Relaxed surfaces of Cu2SiS3 (Cc)

Miller indices refer to the conventional cell with roughly a = 6.3 Å, b = 11.2 Å, c = 6.3 Å, beta = 108.4°. A slab's termination, or an adsorbate's site, needn't be the most stable one. Unless it was free, the lattice is the bulk crystal's, which may come from another functional.

A (010) slab (8 Cu, 12 S and 4 Si atoms), relaxed in r2SCAN+rVV10:
24
Lattice="6.2834 0 0 1.9693 5.9481 0 0 0 23.5252" pbc="T T F"
S 4.059 5.084 6.838
S 6.205 2.332 6.969
Cu 0.351 0.264 7.687
Si 4.494 3.249 7.715
S 3.124 2.113 8.822
Cu 5.016 5.671 8.805
Cu 0.962 2.885 8.932
S 7.249 5.177 9.14
Cu 4.061 2.946 10.71
S 6.231 2.064 10.891
S 4.041 5.226 10.866
Si 2.013 5.773 10.852
S 7.216 5.038 12.634
S 3.056 2.252 12.659
Si 1.028 2.799 12.673
Cu 5.046 5.92 12.815
S 6.264 2.203 14.386
Cu 1.947 5.859 14.593
Cu 4.031 2.697 14.72
S 4.108 5.088 14.703
Si 3.509 0.274 15.811
Cu 1.336 3.239 15.838
S 7.189 5.306 16.557
S 3.075 2.11 16.687

A (13-3) slab (24 Cu, 36 S and 12 Si atoms), relaxed in r2SCAN+rVV10 with the first 24 atoms held:
72
Lattice="10.9286 0 0 -3.6302 10.4111 0 0 0 23.4624" pbc="T T F"
S 2.458 4.496 10.704
Cu 7.903 0.642 10.773
Cu 4.312 0.706 10.837
S -1.167 4.613 10.781
Cu 4.272 5.847 10.792
Cu 0.682 5.929 10.83
S -1.171 9.804 10.772
S 6.229 9.871 10.822
Si 0.718 0.554 10.877
S 6.184 4.558 10.941
Si 8.028 5.785 10.894
S 2.464 9.646 10.86
S 7.968 7.106 12.521
S 7.969 2.003 12.589
S 4.44 2.07 12.639
Cu 2.484 3.252 12.59
S 4.343 7.223 12.598
Cu -1.147 8.458 12.609
Cu 6.191 8.54 12.647
S 0.675 1.845 12.677
Si 6.227 3.165 12.694
Cu -1.107 3.317 12.654
Si 2.609 8.395 12.712
S 0.765 7.168 12.758
S -1.23 9.531 6.582
S -1.267 4.657 6.827
S 6.117 4.652 6.848
S 6.13 10.012 6.839
S 2.361 4.274 7.175
S 2.499 9.795 7.448
Cu 0.894 0.307 7.63
Cu 3.678 0.524 7.566
Cu 4.221 5.41 7.735
Si 7.894 5.193 7.752
Cu 0.573 5.495 7.762
Si 8.083 0.157 7.896
Cu -1.096 8.917 8.7
Cu 6.14 3.496 8.804
Cu 9.637 3.508 8.802
Cu 5.909 8.83 8.79
S 7.928 1.967 8.922
S 4.308 2.064 8.982
Si 2.528 3.252 8.987
S 4.271 7.246 8.98
S 0.624 7.328 9.009
Si 2.457 8.339 9.038
S 7.86 6.941 9.057
S 0.675 1.971 9.151
S 2.529 4.654 14.416
S -1.044 4.776 14.434
S 2.582 9.683 14.377
S -0.979 9.928 14.403
S 6.205 4.403 14.488
Si 0.848 0.603 14.555
Cu 7.788 0.934 14.605
Cu 4.545 0.965 14.64
Si 0.794 5.862 14.62
Cu 4.382 6.019 14.559
Cu 8.04 6.239 14.607
S 6.286 9.76 14.557
Cu 9.764 2.923 15.627
Si 6.154 2.56 15.703
Cu 2.6 2.882 15.729
Si 6.425 7.866 15.657
Cu -1.022 8.179 15.719
Cu 2.778 7.935 15.766
S 0.695 1.806 16.227
S 0.813 7.028 16.348
S 4.684 7.16 16.522
S 7.962 2.027 16.58
S 8.132 7.233 16.63
S 4.411 2.022 16.677

A (010) slab (12 Cu, 18 S and 6 Si atoms), relaxed in r2SCAN+rVV10 with the first 20 atoms held:
36
Lattice="6.2834 0 0 1.9693 5.9481 0 0 0 29.057" pbc="T T F"
Cu 4.139 2.968 10.795
S 4.091 5.246 10.831
Si 2.076 5.823 10.823
S 6.281 2.109 10.923
S 7.266 5.083 12.602
S 3.106 2.272 12.695
Si 1.091 2.849 12.702
Cu 5.124 5.942 12.73
S 6.303 2.268 14.409
Cu 0.013 0.01 14.471
Cu 4.14 2.984 14.586
S 4.146 5.243 14.648
Cu 0.998 2.968 16.327
S 7.232 5.246 16.362
Si 5.218 5.823 16.355
S 3.139 2.109 16.455
S 4.124 5.083 18.133
S 6.248 2.272 18.226
Si 4.233 2.849 18.234
Cu 1.982 5.942 18.262
S 4.112 5.13 6.823
S 6.267 2.39 6.985
Cu 0.413 0.315 7.679
Si 4.543 3.298 7.708
Cu 5.069 5.746 8.782
S 3.192 2.181 8.859
Cu 1.019 2.933 8.96
S 7.297 5.23 9.12
S 3.171 2.256 19.937
Cu 5.146 5.907 20.097
S 7.319 5.155 20.198
Cu 0.943 2.772 20.275
Si 0.416 0.324 21.349
Cu 4.54 3.289 21.378
S 4.11 5.364 22.072
S 6.269 2.156 22.234
